Relaxed point defects in BaTa2As2O11 (R-3c)

Each is one defect in a periodic cell, named by the atoms that it adds and removes. Nearby atoms may have rearranged, and its site needn't be the most stable one. Unless it was free, the lattice is the bulk crystal's, which may come from another functional.

One O vacancy (As16Ba8O87Ta16), relaxed in PBEsol:
127
Lattice="10.5304 0 0 -5.2652 9.1196 0 21.0608 -12.1595 19.4713" pbc="T T T"
O 2.627 1.545 0.311
O 7.879 1.502 0.311
O 0 6.08 0.309
O 5.29 6.072 0.311
As 2.651 1.493 1.969
As 7.912 1.549 1.969
As 0 6.08 1.972
As 5.233 6.077 1.969
O 4.878 -1.471 2.515
O 10.054 -1.483 2.507
O 12.053 0.329 2.507
O 4.227 1.109 2.495
O 9.484 1.154 2.507
O 7.457 3.107 2.495
O 4.112 4.904 2.495
O 9.365 4.96 2.515
O 1.553 5.63 2.515
O 6.801 0.413 2.589
O 2.222 3.023 2.589
O 6.772 5.684 2.589
Ta 10.53 0 3.821
Ta 5.28 0.013 3.867
Ta 2.637 4.541 3.867
Ta 7.879 4.566 3.867
O 3.666 -0.311 4.826
O 8.967 3.33 4.826
O 3.163 6.101 4.826
O 13.685 -3.045 4.888
O 6.316 -1.209 4.888
O 11.562 -1.229 4.859
O 8.95 -0.279 4.859
O 11.079 1.508 4.859
O 11.59 4.255 4.888
O 5.723 1.509 4.978
O 3.711 3.408 4.978
O 6.361 4.202 4.978
Ta 7.923 -1.515 5.865
Ta 13.146 -1.501 5.865
Ta 10.522 3.016 5.865
Ta 5.265 3.04 6.002
O 6.853 -2.687 7.193
O 9.423 -1.894 7.179
O 14.696 -1.841 7.193
O 12.724 -0.012 7.179
O 9.444 1.906 7.179
O 10.042 4.528 7.193
O 12.139 -2.62 7.255
O 7.457 -0.083 7.255
O 11.995 2.704 7.255
O 10.181 -4.579 7.391
O 14.67 1.987 7.391
O 6.74 2.592 7.391
As 15.796 -3.04 7.685
As 10.573 -2.973 7.826
As 7.935 1.45 7.826
As 13.084 1.523 7.826
O 15.796 -3.04 9.364
O 10.549 -2.771 9.478
O 8.122 1.369 9.478
O 12.921 1.401 9.478
Ba 21.061 -6.08 9.802
Ba 15.762 -5.882 9.754
Ba 13.351 -1.59 9.754
Ba 18.274 -1.648 9.754
O 13.125 -4.586 10.039
O 18.47 -4.58 10.039
O 15.792 0.046 10.039
As 10.53 0 11.415
As 13.137 -4.555 11.712
As 18.437 -4.585 11.712
As 15.813 0.02 11.712
O 16.151 -7.579 12.217
O 14.274 -5.711 12.228
O 16.85 -4.961 12.194
O 13.604 -2.993 12.194
O 18.869 -3.022 12.228
O 16.932 -1.166 12.194
O 11.687 -1.078 12.217
O 19.549 -0.462 12.217
O 14.244 -0.387 12.228
O 21.523 -7.549 12.257
O 19.558 -5.745 12.257
O 22.102 -4.945 12.257
Ta 15.798 -6.151 13.537
Ta 13.1 -1.486 13.537
Ta 18.489 -1.482 13.537
Ta 21.061 -6.08 13.628
O 15.307 -4.579 14.549
O 17.373 -2.694 14.549
O 14.707 -1.847 14.549
O 17.91 -9.127 14.634
O 20.021 -7.311 14.624
O 25.275 -7.285 14.634
O 17.392 -6.408 14.553
O 22.647 -6.364 14.624
O 20.514 -4.564 14.624
O 12.081 -2.738 14.553
O 19.997 -1.828 14.634
O 17.914 0.026 14.553
Ta 15.796 -3.04 15.525
Ta 18.419 -7.589 15.627
Ta 23.689 -7.613 15.627
Ta 21.075 -3.037 15.627
O 22.179 -7.986 16.948
O 18.851 -6.095 16.948
O 22.152 -4.158 16.948
O 16.876 -4.121 16.938
O 14.319 -3.435 16.938
O 16.191 -1.564 16.938
O 19.472 -8.692 17.001
O 24.752 -8.747 16.958
O 16.906 -7.943 16.958
O 24.117 -6.15 17.001
O 19.593 -3.398 17.001
O 21.525 -1.55 16.958
As 21.042 -9.136 17.501
As 26.326 -9.12 17.505
As 23.717 -4.568 17.501
As 18.423 -4.535 17.501
O 21.079 -9.138 19.166
O 26.326 -9.12 19.166
O 18.403 -4.567 19.166
O 23.7 -4.535 19.166
Ba 15.796 -3.04 19.403
Ba 23.649 -7.648 19.456
Ba 18.408 -7.537 19.456
Ba 21.125 -3.054 19.456
